Relaxed structures from a DFT study of these cases:
- MoO2Cl2 adsorbed on a full inhibitor layer of trimethoxy(propyl)silane (bound by Si(nPr)(OMe)3 + H* → SiC5H13O2* + CH4O; 2.5 per nm²) on amorphous HfO2 with 6.7 OH per nm²
- the reaction MoO2Cl2 → MoO2Cl* + Cl* at a full inhibitor layer of trimethoxy(propyl)silane (bound by Si(nPr)(OMe)3 + H* → SiC5H13O2* + CH4O; 2.5 per nm²) on amorphous HfO2 with 6.7 OH per nm²
- the reaction O-H* + MoO2Cl2 → O-MoO2Cl* + HCl at a full inhibitor layer of trimethoxy(propyl)silane (bound by Si(nPr)(OMe)3 + H* → SiC5H13O2* + CH4O; 2.5 per nm²) on amorphous HfO2 with 6.7 OH per nm²
- the reaction O-[C5H13O2Si]* + MoO2Cl2 → O-MoOCl2(O[C5H13O2Si])* at a full inhibitor layer of trimethoxy(propyl)silane (bound by Si(nPr)(OMe)3 + H* → SiC5H13O2* + CH4O; 2.5 per nm²) on amorphous HfO2 with 6.7 OH per nm²
- MoO2Cl2 adsorbed on a full inhibitor layer of trimethoxy(propyl)silane (bound by Si(nPr)(OMe)3 + H* → SiC5H13O2* + CH4O; 2.5 per nm²), less one molecule per cell, on amorphous HfO2 with 6.7 OH per nm²
- the reaction MoO2Cl2 → MoO2Cl* + Cl* at a full inhibitor layer of trimethoxy(propyl)silane (bound by Si(nPr)(OMe)3 + H* → SiC5H13O2* + CH4O; 2.5 per nm²), less one molecule per cell, on amorphous HfO2 with 6.7 OH per nm²
- the reaction O-H* + MoO2Cl2 → O-MoO2Cl* + HCl at a full inhibitor layer of trimethoxy(propyl)silane (bound by Si(nPr)(OMe)3 + H* → SiC5H13O2* + CH4O; 2.5 per nm²), less one molecule per cell, on amorphous HfO2 with 6.7 OH per nm²
- the reaction O-[C5H13O2Si]* + MoO2Cl2 → O-MoO2Cl* + [C5H13O2Si]Cl* at a full inhibitor layer of trimethoxy(propyl)silane (bound by Si(nPr)(OMe)3 + H* → SiC5H13O2* + CH4O; 2.5 per nm²), less one molecule per cell, on amorphous HfO2 with 6.7 OH per nm²

They can include metastable forms and reference structures, such as a clean host or a free molecule. Learned potentials proposed many of the starting structures, and made any amorphous part.

A slab (C15H50Hf28O69Si3), relaxed in r2SCAN+rVV10 with the first 49 atoms held:
165
Lattice="11.0452 0 0 -0.3012 10.8186 0 0 0 30" pbc="T T F"
H 3.936 6.808 6
O 4.147 7.473 6.655
H 0.503 1.544 7.021
H 2.618 3.776 7.005
O 1.034 0.885 7.479
O 1.971 3.436 7.627
H 6.892 8.544 7.691
O 1.544 9.102 7.87
O 9.528 8.735 8.066
Hf 3.057 7.979 8.209
H 4.377 10.627 8.22
O 2.018 6.307 8.3
O 4.565 9.685 8.312
O 6.901 8.257 8.61
Hf -0.088 9.996 8.559
O 10.165 4.413 8.75
Hf 2.333 1.742 8.914
O 4.261 1.958 8.916
Hf 1.026 4.792 8.981
H 6.879 6.044 8.958
O 9.872 0.572 9.287
O 6.962 5.309 9.578
O 7.571 2.533 9.751
Hf 8.725 8.243 9.782
O 1.72 0.124 9.932
Hf 5.617 9.168 10.042
O 1.548 3.061 10.13
Hf 8.717 4.309 10.109
O 3.958 7.954 10.117
Hf 5.618 2.347 10.356
O 9.403 6.454 10.389
O 10.53 9.066 10.431
O 5.564 0.263 10.567
Hf 8.797 1.012 10.78
O 7.66 9.826 10.836
O 0.983 5.385 10.872
O 5.046 4.194 10.951
O 6.887 7.56 10.973
O 9.74 2.813 11.216
Hf 6.206 5.764 11.69
O 1.466 8.172 11.661
Hf 0.733 10.249 11.7
Hf -0.152 6.857 11.828
Hf 0.517 3.438 11.92
O 7.726 4.499 11.956
O 4.279 2.079 12.061
O 6.846 1.814 12.203
Hf 3.387 7.977 12.179
O 5.192 9.052 12.168
O 9.932 0.163 12.276
O 0.974 1.46 12.327
O 4.187 6.117 12.328
O 2.811 10.176 12.548
Hf 5.155 0.312 12.647
O 10.307 5.038 12.626
Hf 4.032 4.034 12.742
Hf 7.389 8.711 12.732
O 9.404 8.087 12.764
O 2.122 3.797 13.144
O 6.735 6.879 13.456
O 6.689 10.46 13.491
Hf 7.454 3.106 13.629
O 5.733 4.179 13.677
O 0.445 9.899 13.709
Hf 10.789 1.061 13.99
O 0.372 6.88 13.952
O -0.034 3.141 14.197
O 3.027 8.109 14.224
O 8.865 1.741 14.277
O 4.419 0.287 14.531
Hf 10.183 5.105 14.627
O 8.224 4.723 14.731
Hf 10.166 8.568 14.724
Hf 2.274 10.108 14.7
O 7.984 8.766 14.803
H 5.814 4.815 15.038
O 3.256 5.098 15.007
Hf 7.932 0.118 15.14
O 1.589 1.192 15.068
Hf 1.939 3.277 15.13
O 6.586 1.831 15.181
Hf 7.364 6.712 15.345
Hf 1.978 6.874 15.448
O 9.653 10.516 15.408
O 3.847 2.751 15.597
O 9.413 6.831 15.644
O 0.881 5.068 15.701
O 1.014 8.663 15.839
O 5.9 5.29 15.936
Hf 5.013 1.217 16.259
O 6.222 7.874 16.559
O 3.139 10.428 16.639
H 8.355 3.264 16.746
O 6.282 10.55 16.68
O 10.221 4.097 16.812
Hf 4.181 4.598 16.843
H 5.374 7.478 16.811
H 6.163 9.556 16.766
O 3.454 6.691 16.932
O 2.112 3.862 17.289
C 9.115 3.5 17.491
Si 0.66 4.707 17.495
H 0.802 0.087 17.575
O 5.264 2.873 17.57
O 0.832 6.408 17.588
H 3.33 7.158 17.769
H 9.429 2.581 17.996
H 0.129 8.263 18.022
H 8.686 4.192 18.214
Si 2.724 10.405 18.194
H 5.845 3.02 18.334
H 1.511 1.461 18.378
H 10.068 6.934 18.45
C 0.067 7.255 18.433
C 1.366 0.374 18.474
H 8.145 8.046 18.514
O 4.32 0.503 18.711
O 4.796 5.292 18.707
O 2.843 8.88 18.791
O 7.344 6.237 19.053
H 6.544 8.167 19.223
C 0.279 4.321 19.305
C 7.496 7.632 19.286
H 0.022 3.259 19.411
H 0.463 7.255 19.454
H 10.577 0.478 19.588
H 10.412 4.863 19.591
C 0.535 0.058 19.721
Si 6.073 5.368 19.656
H 3.771 2.178 19.81
O 6.67 3.816 19.752
H 0.094 9.794 19.808
C 4.41 1.296 19.888
H 5.441 1.626 20
H 1.811 5.652 20.061
H 3.514 7.467 20.101
C 3.226 8.519 20.11
H 8.204 2.543 20.23
H 2.222 3.967 20.174
C 1.388 4.668 20.296
H 7.949 7.807 20.268
H 4.083 9.11 20.45
C 7.735 3.45 20.616
H 8.498 4.233 20.668
H 4.128 0.718 20.771
H 2.396 8.649 20.812
H 1.331 1.671 20.932
C 1.127 0.6 21.014
H 2.07 0.107 21.263
H 5.624 7.125 21.279
H 3.61 5.593 21.404
C 5.713 6.036 21.366
H 7.358 3.251 21.624
H 4.825 3.396 21.564
C 0.894 4.66 21.739
H 0.449 0.451 21.858
H 0.084 5.385 21.865
H 0.494 3.679 22.009
H 6.603 5.874 21.991
C 4.471 5.475 22.065
C 4.606 4.005 22.444
H 1.68 4.912 22.454
H 3.689 3.622 22.898
H 4.253 6.059 22.966
H 5.418 3.859 23.161

A slab (C15H50Hf28O69Si3), relaxed in r2SCAN+rVV10 with the first 49 atoms held:
165
Lattice="11.0452 0 0 -0.3012 10.8186 0 0 0 30" pbc="T T F"
H 3.936 6.808 6
O 4.147 7.473 6.655
H 0.503 1.544 7.021
H 2.618 3.776 7.005
O 1.034 0.885 7.479
O 1.971 3.436 7.627
H 6.892 8.544 7.691
O 1.544 9.102 7.87
O 9.528 8.735 8.066
Hf 3.057 7.979 8.209
H 4.377 10.627 8.22
O 2.018 6.307 8.3
O 4.565 9.685 8.312
O 6.901 8.257 8.61
Hf -0.088 9.996 8.559
O 10.165 4.413 8.75
Hf 2.333 1.742 8.914
O 4.261 1.958 8.916
Hf 1.026 4.792 8.981
H 6.879 6.044 8.958
O 9.872 0.572 9.287
O 6.962 5.309 9.578
O 7.571 2.533 9.751
Hf 8.725 8.243 9.782
O 1.72 0.124 9.932
Hf 5.617 9.168 10.042
O 1.548 3.061 10.13
Hf 8.717 4.309 10.109
O 3.958 7.954 10.117
Hf 5.618 2.347 10.356
O 9.403 6.454 10.389
O 10.53 9.066 10.431
O 5.564 0.263 10.567
Hf 8.797 1.012 10.78
O 7.66 9.826 10.836
O 0.983 5.385 10.872
O 5.046 4.194 10.951
O 6.887 7.56 10.973
O 9.74 2.813 11.216
Hf 6.206 5.764 11.69
O 1.466 8.172 11.661
Hf 0.733 10.249 11.7
Hf -0.152 6.857 11.828
Hf 0.517 3.438 11.92
O 7.726 4.499 11.956
O 4.279 2.079 12.061
O 6.846 1.814 12.203
Hf 3.387 7.977 12.179
O 5.192 9.052 12.168
O 9.928 0.172 12.284
O 0.961 1.47 12.345
O 4.167 6.111 12.335
O 2.797 10.17 12.54
O 10.293 5.025 12.584
Hf 5.19 0.322 12.652
Hf 4.001 4.005 12.749
Hf 7.395 8.698 12.748
O 9.406 8.104 12.782
O 2.081 3.792 13.218
O 6.804 6.854 13.467
O 6.685 10.437 13.515
Hf 7.457 3.113 13.637
O 5.737 4.247 13.612
O 0.44 9.904 13.72
O 0.402 6.853 13.88
Hf 10.772 1.067 14.011
O 3.029 8.105 14.222
O 8.854 1.753 14.308
O -0.079 3.155 14.264
O 4.378 0.29 14.503
Hf 10.233 5.144 14.564
Hf 10.165 8.608 14.744
Hf 2.277 10.095 14.676
O 8.268 4.723 14.809
H 5.743 4.993 14.814
O 7.947 8.745 14.877
O 6.507 1.868 15.025
O 3.205 5.132 15.021
O 1.567 1.198 15.105
Hf 7.871 0.141 15.19
Hf 1.85 3.316 15.249
Hf 1.94 6.794 15.35
Hf 7.429 6.706 15.384
O 9.626 10.519 15.421
O 3.833 2.806 15.517
O 9.468 6.843 15.57
O 5.826 5.458 15.739
O 0.771 5.09 15.806
O 0.95 8.553 15.848
Hf 5.011 1.22 16.212
O 5.933 8.014 16.417
H 5.022 7.698 16.539
H 5.972 9.016 16.514
O 3.161 10.263 16.589
Hf 4.269 4.623 16.748
O 6.228 10.678 16.657
H 9.278 2.856 16.751
O 3.204 6.648 17.028
H 0.827 0.225 17.308
O 5.444 2.956 17.411
O 0.153 2.958 17.483
O 2.491 3.775 17.487
H 9.65 5.368 17.562
C 9.833 2.601 17.66
O 7.719 6.124 17.744
H 9.761 1.521 17.828
H 3.129 7.094 17.877
H 6.172 3.12 18.027
H 9.555 7.049 18.095
Si 2.656 10.393 18.109
C 9.102 6.065 18.185
H 0.321 8.581 18.251
H 9.995 9.65 18.322
C 0.835 10.686 18.297
O 3.971 0.886 18.419
O 5.166 5.49 18.427
H 9.38 3.137 18.495
Si 1.209 3.759 18.456
C -0.041 9.497 18.724
H 5.147 9.48 18.697
O 0.658 5.258 18.839
Si 6.661 5.575 18.94
H 0.948 0.702 18.975
H 4.672 7.819 19.099
O 3.105 9.165 19.099
H 9.164 5.725 19.219
O 7.251 4.05 19.268
C 4.487 8.871 19.323
H 1.271 7.115 19.454
H 5.569 1.048 19.706
C 4.508 1.307 19.666
H 2.465 5.84 19.735
C 1.392 6.071 19.743
H 4.398 2.388 19.752
H 2.053 2 19.979
C 1.506 2.935 20.101
H 6.828 7.701 20.109
C -0.121 9.337 20.236
H 10.625 1.99 20.352
H 8.018 2.551 20.423
C 6.852 6.658 20.448
H 4.721 9.053 20.376
H 3.991 0.815 20.495
C 7.445 3.474 20.545
H 10.327 8.466 20.517
H 2.17 3.59 20.68
H 0.874 9.219 20.672
H 10.462 10.217 20.693
H 1.02 5.946 20.767
C 0.225 2.682 20.905
H 7.846 6.529 20.893
H 6.492 3.231 21.024
H 10.7 3.614 20.996
H 4.79 6.583 21.083
H 8.007 4.142 21.206
C 5.781 6.442 21.524
H 5.803 5.404 21.87
H 1.053 1.166 22.209
C 0.504 2.108 22.288
H 5.927 8.418 22.405
C 5.955 7.371 22.719
H 10.628 1.912 22.842
H 1.113 2.797 22.879
H 6.918 7.205 23.206
H 5.171 7.224 23.465

A slab (C15Cl2H50Hf28MoO71Si3), relaxed in r2SCAN+rVV10 with the first 49 atoms held:
170
Lattice="11.0452 0 0 -0.3012 10.8186 0 0 0 32.5" pbc="T T F"
H 3.936 6.808 6
O 4.147 7.473 6.655
H 0.503 1.544 7.021
H 2.618 3.776 7.005
O 1.034 0.885 7.479
O 1.971 3.436 7.627
H 6.892 8.544 7.691
O 1.544 9.102 7.869
O 9.528 8.735 8.066
Hf 3.057 7.979 8.209
H 4.377 10.627 8.22
O 2.018 6.307 8.3
O 4.565 9.685 8.312
O 6.901 8.257 8.61
Hf -0.088 9.996 8.559
O 10.165 4.413 8.75
Hf 2.333 1.742 8.914
O 4.261 1.958 8.916
Hf 1.026 4.792 8.981
H 6.879 6.044 8.958
O 9.872 0.572 9.287
O 6.962 5.309 9.578
O 7.571 2.533 9.751
Hf 8.725 8.243 9.782
O 1.72 0.124 9.932
Hf 5.617 9.168 10.042
O 1.548 3.061 10.13
Hf 8.717 4.309 10.109
O 3.958 7.954 10.117
Hf 5.618 2.347 10.356
O 9.403 6.454 10.389
O 10.53 9.066 10.431
O 5.564 0.263 10.567
Hf 8.797 1.012 10.78
O 7.66 9.826 10.836
O 0.983 5.385 10.872
O 5.046 4.194 10.951
O 6.887 7.56 10.973
O 9.74 2.813 11.216
Hf 6.206 5.764 11.69
O 1.466 8.172 11.661
Hf 0.733 10.249 11.7
Hf -0.152 6.857 11.828
Hf 0.517 3.438 11.92
O 7.726 4.499 11.956
O 4.279 2.079 12.061
O 6.846 1.814 12.203
Hf 3.387 7.977 12.179
O 5.192 9.052 12.168
O 9.995 0.169 12.229
O 0.998 1.49 12.345
O 4.171 6.114 12.337
O 10.293 5.028 12.585
O 2.814 10.181 12.556
Hf 5.174 0.3 12.656
Hf 3.988 4.001 12.73
O 9.395 8.112 12.795
Hf 7.374 8.702 12.783
O 2.065 3.839 13.203
O 6.803 6.836 13.473
Hf 7.455 3.116 13.613
O 5.726 4.211 13.588
O 6.676 10.445 13.571
O 0.476 9.903 13.718
O 0.389 6.865 13.885
Hf 10.806 1.074 13.979
O 8.85 1.721 14.188
O 3.034 8.124 14.226
O -0.084 3.161 14.279
O 4.404 0.236 14.542
Hf 10.217 5.143 14.562
Hf 10.157 8.582 14.736
Hf 2.253 10.114 14.745
O 8.253 4.717 14.769
H 5.71 4.902 14.798
O 7.922 8.721 14.918
O 3.172 5.15 15.01
O 1.574 1.234 15.096
O 6.53 1.862 15.106
Hf 7.965 0.209 15.224
Hf 1.839 3.373 15.23
Hf 1.947 6.816 15.332
O 9.646 10.494 15.271
O 3.84 2.848 15.433
Hf 7.415 6.636 15.393
O 9.459 6.822 15.587
O 5.811 5.346 15.727
O 0.738 5.103 15.818
O 0.985 8.598 15.848
Hf 4.923 1.345 16.162
O 5.793 7.859 16.259
H 5.75 8.834 16.308
H 4.92 7.487 16.514
O 3.104 10.56 16.729
Hf 4.228 4.694 16.79
O 6.139 10.585 16.779
O 3.281 6.712 16.943
H 9.655 5.338 17.235
Cl 8.789 1.322 17.442
O 2.365 3.823 17.393
H 8.681 3.858 17.496
O 5.169 2.909 17.562
H 0.035 6.538 17.623
O 7.667 5.679 17.669
H 3.216 7.298 17.722
C 8.869 4.88 17.818
H 0.523 10.796 17.882
Cl 8.817 8.902 18.235
H 5.795 3.003 18.307
Si 2.797 10.342 18.307
O 5.118 5.563 18.423
Mo 6.919 10.169 18.476
C 0.417 6.752 18.62
H 0.888 7.734 18.593
O 0.197 3.378 18.749
O 2.991 8.75 18.689
C 1.42 0.155 18.79
Si 1.609 4.211 18.79
O 4.368 0.402 18.925
H 1.47 1.248 18.857
H 9.185 4.88 18.86
Si 6.608 5.431 18.973
O 1.375 5.803 19.046
O 5.896 8.925 18.993
H 10.618 6.778 19.317
O 6.819 3.853 19.457
H 9.618 2.557 19.662
O 7.266 0.391 19.806
C 10.54 3.066 19.939
H 3.687 7.261 19.896
H 7.249 7.525 19.92
H 0.221 9.322 19.856
H 10.365 10.805 19.934
H 3.721 3.878 19.954
C 3.193 8.227 20.004
C 0.336 10.402 19.982
C 2.672 3.728 20.236
C 4.496 0.834 20.276
H 4.966 1.816 20.282
H 2.561 2.649 20.381
C 7.153 6.534 20.358
H 10.295 3.969 20.512
H 2.233 8.081 20.505
H 0.082 2.404 20.583
H 8.175 6.253 20.649
H 3.835 8.881 20.596
H 7.539 2.405 20.702
H 5.127 0.14 20.834
H 3.521 0.906 20.758
C 7.172 3.426 20.767
H 7.946 4.066 21.198
H 5.207 6.645 21.307
H 6.298 3.448 21.426
H 2.548 5.524 21.417
C 0.906 10.676 21.368
H 1.34 0.928 21.549
H 1.876 10.196 21.518
C 2.395 4.45 21.557
C 6.261 6.627 21.602
H 1.342 4.336 21.838
H 6.384 8.774 21.83
H 0.231 10.295 22.139
H 6.383 5.736 22.225
C 6.574 7.875 22.422
H 4.333 4.094 22.451
C 3.277 3.942 22.69
H 7.627 7.897 22.717
H 3.128 2.871 22.854
H 5.968 7.929 23.33
H 3.072 4.457 23.631

A slab (C15Cl2H50Hf28MoO71Si3), relaxed in r2SCAN+rVV10 with the first 49 atoms held:
170
Lattice="11.0452 0 0 -0.3012 10.8186 0 0 0 32.5" pbc="T T F"
H 3.936 6.808 6
O 4.147 7.473 6.655
H 0.503 1.544 7.021
H 2.618 3.776 7.005
O 1.034 0.885 7.479
O 1.971 3.436 7.627
H 6.892 8.544 7.691
O 1.544 9.102 7.869
O 9.528 8.735 8.066
Hf 3.057 7.979 8.209
H 4.377 10.627 8.22
O 2.018 6.307 8.3
O 4.565 9.685 8.312
O 6.901 8.257 8.61
Hf -0.088 9.996 8.559
O 10.165 4.413 8.75
Hf 2.333 1.742 8.914
O 4.261 1.958 8.916
Hf 1.026 4.792 8.981
H 6.879 6.044 8.958
O 9.872 0.572 9.287
O 6.962 5.309 9.578
O 7.571 2.533 9.751
Hf 8.725 8.243 9.782
O 1.72 0.124 9.932
Hf 5.617 9.168 10.042
O 1.548 3.061 10.13
Hf 8.717 4.309 10.109
O 3.958 7.954 10.117
Hf 5.618 2.347 10.356
O 9.403 6.454 10.389
O 10.53 9.066 10.431
O 5.564 0.263 10.567
Hf 8.797 1.012 10.78
O 7.66 9.826 10.836
O 0.983 5.385 10.872
O 5.046 4.194 10.951
O 6.887 7.56 10.973
O 9.74 2.813 11.216
Hf 6.206 5.764 11.69
O 1.466 8.172 11.661
Hf 0.733 10.249 11.7
Hf -0.152 6.857 11.828
Hf 0.517 3.438 11.92
O 7.726 4.499 11.956
O 4.279 2.079 12.061
O 6.846 1.814 12.203
Hf 3.387 7.977 12.179
O 5.192 9.052 12.168
O 9.992 0.171 12.231
O 1.001 1.486 12.342
O 4.173 6.112 12.337
O 10.289 5.026 12.578
O 2.819 10.17 12.552
Hf 5.197 0.311 12.661
Hf 3.988 4.003 12.705
O 9.395 8.112 12.785
Hf 7.38 8.698 12.775
O 2.077 3.824 13.223
O 6.809 6.832 13.456
Hf 7.435 3.112 13.64
O 5.693 4.186 13.617
O 6.688 10.443 13.561
O 0.467 9.895 13.714
O 0.396 6.848 13.885
Hf 10.806 1.075 13.985
O 8.849 1.73 14.196
O 2.997 8.103 14.23
O -0.085 3.156 14.259
O 4.385 0.307 14.521
Hf 10.204 5.138 14.559
Hf 10.155 8.588 14.737
Hf 2.268 10.106 14.695
O 8.242 4.703 14.788
H 5.694 4.93 14.835
O 7.923 8.733 14.922
O 1.562 1.228 15.1
O 6.515 1.832 15.096
O 3.167 5.13 15.078
Hf 7.958 0.214 15.216
Hf 1.832 3.38 15.238
O 9.644 10.506 15.292
Hf 7.398 6.664 15.388
Hf 1.917 6.806 15.38
O 9.441 6.823 15.535
O 3.772 2.809 15.61
O 5.803 5.392 15.744
O 0.724 5.07 15.819
O 0.927 8.557 15.871
O 5.702 7.908 16.077
Hf 4.922 1.313 16.217
H 5.695 8.871 16.241
H 4.858 7.523 16.39
O 3.12 10.362 16.614
Hf 4.247 4.672 16.837
O 6.152 10.551 16.751
O 3.252 6.733 17.012
O 5.429 2.993 17.418
Cl 8.697 1.364 17.499
H 9.33 4.734 17.546
O 2.421 3.894 17.576
O 7.686 6.014 17.695
H 9.705 6.474 17.666
H 3.284 7.319 17.788
H 0.448 10.434 17.839
H 6.207 3.127 17.993
C 9.068 5.681 18.021
Si 2.773 10.401 18.186
H 1.257 1.172 18.421
Cl 8.947 9.048 18.445
Mo 6.927 10.14 18.447
O 4.245 0.758 18.512
O 5.16 5.553 18.456
H 0.699 7.73 18.463
C 1.36 0.1 18.615
O 0.673 5.688 18.664
O 6.005 8.757 18.763
Si 1.603 4.368 18.901
O 3.197 8.968 18.862
Si 6.667 5.537 18.967
H 9.183 5.572 19.097
O 0.587 3.125 19.22
O 7.148 3.969 19.247
C 0.7 6.969 19.25
H 9.583 3.101 19.336
H 4.852 2.441 19.497
C 4.214 1.585 19.682
O 6.937 0.295 19.798
H 3.194 1.923 19.86
H -0.192 7.113 19.87
H 1.585 7.118 19.872
H 10.752 0.047 19.968
C 10.446 3.225 19.989
C 0.462 10.583 19.991
H 0.471 9.498 20.14
H 3.179 5.712 20.193
H 7.068 7.567 20.225
C 3.593 8.786 20.218
H 4.101 7.826 20.286
H 7.658 2.37 20.406
H 3.534 4.039 20.436
C 2.7 4.742 20.367
H 4.588 1.03 20.544
C 7.27 3.378 20.534
H 10.369 4.191 20.501
C 7.045 6.514 20.507
H 4.299 9.559 20.532
H 10.435 2.433 20.743
H 8.06 6.282 20.855
H 2.723 8.791 20.881
H 6.3 3.315 21.037
H 1.409 1.525 21.078
C 1.417 0.439 21.19
H 7.952 3.955 21.167
H 2.457 0.131 21.326
H 5.034 6.319 21.282
H 1.069 5.437 21.621
C 1.933 4.766 21.696
C 6.057 6.334 21.666
H 1.52 3.772 21.895
H 0.882 0.191 22.109
H 6.2 5.359 22.14
H 6.01 8.413 22.271
H 3.153 6.225 22.74
C 6.192 7.43 22.715
C 2.793 5.202 22.876
H 3.671 4.559 22.976
H 7.201 7.444 23.135
H 5.487 7.292 23.539
H 2.237 5.164 23.816

A slab (C15H50Hf28O69Si3), relaxed in r2SCAN+rVV10 with the first 49 atoms held:
165
Lattice="11.0452 0 0 -0.3012 10.8186 0 0 0 30" pbc="T T F"
H 3.936 6.808 6
O 4.147 7.473 6.655
H 0.503 1.544 7.021
H 2.618 3.776 7.005
O 1.034 0.885 7.479
O 1.971 3.436 7.627
H 6.892 8.544 7.691
O 1.544 9.102 7.87
O 9.528 8.735 8.066
Hf 3.057 7.979 8.209
H 4.377 10.627 8.22
O 2.018 6.307 8.3
O 4.565 9.685 8.312
O 6.901 8.257 8.61
Hf -0.088 9.996 8.559
O 10.165 4.413 8.75
Hf 2.333 1.742 8.914
O 4.261 1.958 8.916
Hf 1.026 4.792 8.981
H 6.879 6.044 8.958
O 9.872 0.572 9.287
O 6.962 5.309 9.578
O 7.571 2.533 9.751
Hf 8.725 8.243 9.782
O 1.72 0.124 9.932
Hf 5.617 9.168 10.042
O 1.548 3.061 10.13
Hf 8.717 4.309 10.109
O 3.958 7.954 10.117
Hf 5.618 2.347 10.356
O 9.403 6.454 10.389
O 10.53 9.066 10.431
O 5.564 0.263 10.567
Hf 8.797 1.012 10.78
O 7.66 9.826 10.836
O 0.983 5.385 10.872
O 5.046 4.194 10.951
O 6.887 7.56 10.973
O 9.74 2.813 11.216
Hf 6.206 5.764 11.69
O 1.466 8.172 11.661
Hf 0.733 10.249 11.7
Hf -0.152 6.857 11.828
Hf 0.517 3.438 11.92
O 7.726 4.499 11.956
O 4.279 2.079 12.061
O 6.846 1.814 12.203
Hf 3.387 7.977 12.179
O 5.192 9.052 12.168
O 9.927 0.173 12.287
O 0.966 1.468 12.347
O 4.172 6.115 12.333
O 2.795 10.173 12.544
O 10.292 5.027 12.585
Hf 5.185 0.319 12.654
Hf 4.011 4.004 12.747
Hf 7.397 8.7 12.745
O 9.407 8.101 12.783
O 2.089 3.809 13.188
O 6.808 6.856 13.463
O 6.688 10.439 13.512
Hf 7.462 3.111 13.634
O 5.749 4.259 13.606
O 0.445 9.903 13.726
O 0.398 6.849 13.886
Hf 10.775 1.068 14.015
O -0.066 3.157 14.242
O 3.015 8.111 14.23
O 8.861 1.76 14.318
O 4.379 0.273 14.509
Hf 10.227 5.137 14.566
Hf 10.161 8.606 14.745
Hf 2.269 10.103 14.696
O 8.263 4.725 14.804
H 5.75 4.988 14.792
O 7.949 8.741 14.873
O 6.508 1.866 15.016
O 3.197 5.146 14.993
O 1.57 1.214 15.103
Hf 7.876 0.145 15.185
Hf 1.872 3.329 15.207
Hf 1.927 6.795 15.348
Hf 7.43 6.702 15.375
O 9.624 10.514 15.411
O 3.858 2.823 15.463
O 9.467 6.839 15.578
O 5.824 5.458 15.724
O 0.758 5.067 15.811
O 0.939 8.546 15.868
Hf 5.016 1.223 16.208
O 5.93 8.007 16.393
H 5.017 7.69 16.491
H 5.971 9.01 16.488
O 3.132 10.336 16.62
O 6.226 10.676 16.646
Hf 4.269 4.629 16.717
O 3.227 6.648 17.006
O 5.421 2.965 17.392
O 2.434 3.776 17.385
H 9.548 5.113 17.626
O 7.702 6.071 17.77
H 3.217 7.129 17.84
H 0.528 10.053 17.766
H 6.119 3.112 18.049
H 9.623 6.848 17.974
H 9.225 2.484 18.218
O 0.19 2.88 18.155
C 9.088 5.926 18.181
Si 2.816 10.359 18.195
H 1.071 0.817 18.435
O 5.145 5.472 18.423
O 4.176 0.816 18.481
Si 1.395 3.891 18.615
C 1.027 10.583 18.589
H 1.188 7.31 18.713
H 5.373 9.436 18.674
C 10.067 2.608 18.903
O 0.669 5.333 18.87
Si 6.637 5.521 18.957
H 4.921 7.757 19.021
O 3.339 9.067 19.056
H 9.151 5.697 19.246
O 7.179 3.978 19.288
C 4.724 8.796 19.279
C 1.226 6.495 19.44
H 10.195 1.687 19.483
H 5.928 0.858 19.559
H 9.83 3.43 19.584
C 4.88 1.15 19.668
H 4.816 2.224 19.821
H 2.267 6.36 19.755
C 0.506 10.07 19.934
H 10.458 10.151 19.944
H 0.732 9.008 20.029
H 2.558 2.378 20.132
C 2.282 3.436 20.187
H 3.237 3.984 20.174
H 6.883 7.61 20.202
H 0.639 6.785 20.317
H 4.947 8.947 20.338
H 4.454 0.635 20.532
H 7.8 2.424 20.453
C 6.836 6.556 20.499
C 7.344 3.409 20.571
H 7.804 6.353 20.973
H 1.121 1.042 21.119
H 6.385 3.284 21.086
H 4.749 6.546 21.057
C 1.069 10.798 21.145
H 7.999 4.02 21.2
H 2.159 10.709 21.18
H 0.603 3.179 21.533
C 1.555 3.723 21.502
C 5.718 6.36 21.53
H 1.29 4.784 21.554
H 5.69 5.314 21.852
H 0.678 10.386 22.079
H 5.891 8.306 22.468
H 2.628 2.284 22.715
C 2.393 3.351 22.719
H 3.34 3.896 22.712
C 5.88 7.252 22.753
H 6.822 7.045 23.266
H 5.069 7.108 23.469
H 1.881 3.579 23.657
